Relaxed structures from a DFT study of the etch step (*Si)2(*SiH)SiF + HF(g) + H2O(g) → (*Si)2SiF2 + *SiH2 + H2O(g) (HF breaking the Si-Si dimer bond, with H2O as the proton's relay) on Si(100)-(2×1), with one H on each dimer atom

They can include metastable forms and reference structures, such as a clean host or a free molecule. Learned potentials proposed many of the starting structures, and made any amorphous part.

A slab (F2H26OSi56), relaxed in r2SCAN+rVV10 with the first 32 atoms held:
85
Lattice="10.8715 0 0 0 10.8715 0 0 0 25" pbc="T T F"
H 0.806 0.806 6.005
H 6.239 0.804 6
H 1.912 1.912 6.005
H 7.35 1.914 6
H 3.524 3.524 6.005
H 8.957 3.522 6
H 4.63 4.63 6.005
H 10.068 4.632 6
H 0.804 6.239 6
H 6.242 6.242 6.005
H 7.348 7.348 6.005
H 1.914 7.35 6
H 3.522 8.957 6
H 8.959 8.959 6.005
H 4.632 10.068 6
H 10.066 10.066 6.005
Si 0 0 6.928
Si 5.436 0 6.928
Si 2.718 2.718 6.928
Si 8.154 2.718 6.928
Si 0 5.436 6.928
Si 5.436 5.436 6.928
Si 2.718 8.154 6.928
Si 8.154 8.154 6.928
Si 4.077 1.359 8.287
Si 9.513 1.359 8.287
Si 1.359 4.077 8.287
Si 6.795 4.077 8.287
Si 4.077 6.795 8.287
Si 9.513 6.795 8.287
Si 1.359 9.513 8.287
Si 6.795 9.513 8.287
Si 8.131 0.025 9.643
Si 5.461 2.695 9.644
Si 10.846 2.742 9.643
Si 8.171 5.414 9.644
Si 2.698 5.458 9.644
Si 0.025 8.131 9.642
Si 5.412 8.174 9.645
Si 2.741 10.848 9.642
Si 1.358 1.359 10.913
Si 4.083 4.079 10.92
Si 6.788 6.791 10.926
Si 9.513 9.513 10.912
Si 6.797 1.361 11.087
Si 9.505 4.076 11.081
Si 1.364 6.795 11.082
Si 4.078 9.513 11.082
Si 0.001 -0.001 12.23
Si 2.726 2.712 12.224
Si 8.155 8.155 12.226
Si 5.438 5.426 12.257
Si 8.151 2.721 12.495
Si 10.865 5.44 12.469
Si 2.722 8.154 12.486
Si 5.439 10.868 12.482
Si 9.591 1.28 13.724
Si 4.008 1.435 13.72
Si 1.421 3.994 13.698
Si 4.161 6.733 13.746
Si 9.432 6.868 13.714
Si 6.873 9.431 13.72
Si 1.284 9.589 13.722
Si 6.724 4.151 13.759
Si 2.218 0.506 14.937
Si 0.513 2.207 14.937
Si 3.22 4.908 14.9
Si 10.365 8.655 14.933
Si 8.663 10.359 14.939
Si 4.931 3.206 14.967
Si 7.666 5.946 14.967
Si 5.965 7.65 14.965
H 2.593 0.13 16.333
H 0.14 2.596 16.329
H 8.109 5.582 16.339
H 5.584 8.077 16.341
H 10.743 8.274 16.328
H 8.287 10.734 16.335
H 5.262 2.799 16.359
F 2.691 5.319 16.396
F 5.584 5.381 17.265
H 4.972 5.923 17.772
H 3.103 6.403 17.864
O 3.808 6.744 18.433
H 3.587 6.46 19.323

A slab (F2H26OSi56), relaxed in r2SCAN+rVV10 with the first 32 atoms held:
85
Lattice="10.8715 0 0 0 10.8715 0 0 0 25" pbc="T T F"
H 0.806 0.806 6.005
H 6.239 0.804 6
H 1.912 1.912 6.005
H 7.35 1.914 6
H 3.524 3.524 6.005
H 8.957 3.522 6
H 4.63 4.63 6.005
H 10.068 4.632 6
H 0.804 6.239 6
H 6.242 6.242 6.005
H 7.348 7.348 6.005
H 1.914 7.35 6
H 3.522 8.957 6
H 8.959 8.959 6.005
H 4.632 10.068 6
H 10.066 10.066 6.005
Si 0 0 6.928
Si 5.436 0 6.928
Si 2.718 2.718 6.928
Si 8.154 2.718 6.928
Si 0 5.436 6.928
Si 5.436 5.436 6.928
Si 2.718 8.154 6.928
Si 8.154 8.154 6.928
Si 4.077 1.359 8.287
Si 9.513 1.359 8.287
Si 1.359 4.077 8.287
Si 6.795 4.077 8.287
Si 4.077 6.795 8.287
Si 9.513 6.795 8.287
Si 1.359 9.513 8.287
Si 6.795 9.513 8.287
Si 8.13 0.026 9.642
Si 5.46 2.694 9.644
Si 10.845 2.742 9.642
Si 8.173 5.414 9.644
Si 2.698 5.458 9.644
Si 0.024 8.13 9.643
Si 5.413 8.174 9.644
Si 2.741 10.85 9.643
Si 1.357 1.362 10.915
Si 4.083 4.079 10.92
Si 6.788 6.789 10.925
Si 9.513 9.515 10.913
Si 6.798 1.361 11.087
Si 9.507 4.075 11.082
Si 1.362 6.794 11.082
Si 4.077 9.512 11.08
Si 2.722 2.719 12.227
Si 8.153 8.157 12.224
Si 0.003 10.869 12.231
Si 5.444 5.42 12.256
Si 8.152 2.722 12.495
Si 10.866 5.438 12.473
Si 2.723 8.152 12.483
Si 5.437 10.869 12.479
Si 9.591 1.281 13.723
Si 4.005 1.436 13.713
Si 1.431 4.007 13.713
Si 4.158 6.724 13.734
Si 9.432 6.872 13.71
Si 6.865 9.428 13.721
Si 1.286 9.586 13.722
Si 6.728 4.145 13.764
Si 2.227 0.499 14.938
Si 0.526 2.2 14.923
Si 3.231 4.917 14.93
Si 10.374 8.646 14.938
Si 8.67 10.347 14.923
Si 4.929 3.203 14.958
Si 7.662 5.95 14.957
Si 5.952 7.643 14.959
H 2.598 0.132 16.336
H 0.162 2.583 16.328
H 8.095 5.625 16.343
H 5.573 8.036 16.346
H 10.74 8.273 16.335
H 8.292 10.713 16.329
H 5.238 2.791 16.354
F 2.788 5.324 16.425
O 8.13 2.758 16.673
H 8.001 1.806 16.768
H 9.081 2.892 16.768
H 7.13 3.757 17.54
F 6.536 4.352 17.974

A slab (F2H26OSi56), relaxed in r2SCAN+rVV10 with the first 32 atoms held:
85
Lattice="10.8715 0 0 0 10.8715 0 0 0 25" pbc="T T F"
H 0.806 0.806 6.005
H 6.239 0.804 6
H 1.912 1.912 6.005
H 7.35 1.914 6
H 3.524 3.524 6.005
H 8.957 3.522 6
H 4.63 4.63 6.005
H 10.068 4.632 6
H 0.804 6.239 6
H 6.242 6.242 6.005
H 7.348 7.348 6.005
H 1.914 7.35 6
H 3.522 8.957 6
H 8.959 8.959 6.005
H 4.632 10.068 6
H 10.066 10.066 6.005
Si 0 0 6.928
Si 5.436 0 6.928
Si 2.718 2.718 6.928
Si 8.154 2.718 6.928
Si 0 5.436 6.928
Si 5.436 5.436 6.928
Si 2.718 8.154 6.928
Si 8.154 8.154 6.928
Si 4.077 1.359 8.287
Si 9.513 1.359 8.287
Si 1.359 4.077 8.287
Si 6.795 4.077 8.287
Si 4.077 6.795 8.287
Si 9.513 6.795 8.287
Si 1.359 9.513 8.287
Si 6.795 9.513 8.287
Si 8.128 0.023 9.642
Si 5.458 2.693 9.644
Si 10.851 2.742 9.645
Si 8.177 5.413 9.643
Si 2.695 5.456 9.643
Si 0.024 8.127 9.642
Si 5.412 8.179 9.643
Si 2.74 10.853 9.645
Si 1.365 1.368 10.925
Si 4.075 4.073 10.92
Si 6.793 6.795 10.916
Si 9.51 9.51 10.91
Si 6.792 1.358 11.085
Si 9.514 4.077 11.083
Si 1.359 6.79 11.082
Si 4.078 9.518 11.082
Si 5.438 5.43 12.229
Si 8.155 8.153 12.231
Si 10.87 10.869 12.219
Si 2.727 2.721 12.257
Si 5.433 0.002 12.493
Si 8.153 2.719 12.478
Si 0.001 5.431 12.489
Si 2.72 8.153 12.472
Si 9.588 1.278 13.708
Si 6.716 4.147 13.721
Si 4.153 6.721 13.712
Si 9.435 6.868 13.725
Si 6.87 9.432 13.725
Si 1.282 9.586 13.705
Si 4.012 1.439 13.755
Si 1.434 4.005 13.751
Si 2.206 0.491 14.939
Si 0.5 2.194 14.938
Si 7.645 5.937 14.939
Si 5.943 7.64 14.94
Si 10.37 8.661 14.933
Si 8.665 10.363 14.933
Si 4.949 3.227 14.975
Si 3.24 4.937 14.951
H 2.566 0.042 16.318
H 0.063 2.566 16.319
H 8.021 5.561 16.334
H 5.562 8.018 16.333
H 10.754 8.296 16.331
H 8.3 10.746 16.331
H 5.38 2.869 16.354
F 2.833 5.456 16.419
F 2.812 2.683 17.193
H 2.236 2.174 17.763
H 0.344 1.464 18.298
H 1.39 0.351 18.36
O 1.232 1.266 18.617

A slab (F2H26OSi56), relaxed in r2SCAN+rVV10 with the first 32 atoms held:
85
Lattice="10.8715 0 0 0 10.8715 0 0 0 25" pbc="T T F"
H 0.806 0.806 6.005
H 6.239 0.804 6
H 1.912 1.912 6.005
H 7.35 1.914 6
H 3.524 3.524 6.005
H 8.957 3.522 6
H 4.63 4.63 6.005
H 10.068 4.632 6
H 0.804 6.239 6
H 6.242 6.242 6.005
H 7.348 7.348 6.005
H 1.914 7.35 6
H 3.522 8.957 6
H 8.959 8.959 6.005
H 4.632 10.068 6
H 10.066 10.066 6.005
Si 0 0 6.928
Si 5.436 0 6.928
Si 2.718 2.718 6.928
Si 8.154 2.718 6.928
Si 0 5.436 6.928
Si 5.436 5.436 6.928
Si 2.718 8.154 6.928
Si 8.154 8.154 6.928
Si 4.077 1.359 8.287
Si 9.513 1.359 8.287
Si 1.359 4.077 8.287
Si 6.795 4.077 8.287
Si 4.077 6.795 8.287
Si 9.513 6.795 8.287
Si 1.359 9.513 8.287
Si 6.795 9.513 8.287
Si 8.13 0.026 9.642
Si 5.46 2.696 9.644
Si 10.846 2.741 9.643
Si 8.172 5.413 9.645
Si 2.698 5.459 9.643
Si 0.026 8.13 9.642
Si 5.411 8.174 9.644
Si 2.74 10.848 9.643
Si 1.358 1.36 10.917
Si 4.081 4.078 10.92
Si 6.786 6.789 10.925
Si 9.515 9.515 10.91
Si 6.796 1.362 11.085
Si 9.507 4.076 11.082
Si 1.364 6.795 11.082
Si 4.076 9.511 11.083
Si 2.724 2.716 12.229
Si 8.156 8.155 12.219
Si 0.001 10.87 12.232
Si 5.434 5.426 12.258
Si 5.435 0.001 12.478
Si 8.152 2.72 12.493
Si 0.001 5.434 12.472
Si 2.722 8.152 12.489
Si 9.594 1.284 13.725
Si 4.007 1.437 13.721
Si 1.433 4.001 13.713
Si 9.439 6.871 13.704
Si 6.875 9.437 13.708
Si 1.286 9.59 13.725
Si 6.715 4.142 13.756
Si 4.149 6.72 13.751
Si 2.217 0.509 14.939
Si 0.514 2.211 14.94
Si 7.663 5.948 14.939
Si 5.96 7.653 14.938
Si 10.364 8.655 14.932
Si 8.663 10.36 14.932
Si 4.927 3.204 14.975
Si 3.218 4.913 14.951
H 2.594 0.132 16.334
H 0.136 2.592 16.333
H 8.111 5.59 16.319
H 5.588 8.089 16.319
H 10.729 8.27 16.33
H 8.279 10.725 16.33
H 5.284 2.772 16.354
F 2.7 5.322 16.419
F 5.472 5.334 17.184
H 5.979 5.909 17.758
H 6.703 7.797 18.256
H 7.8 6.742 18.398
O 6.878 6.919 18.612
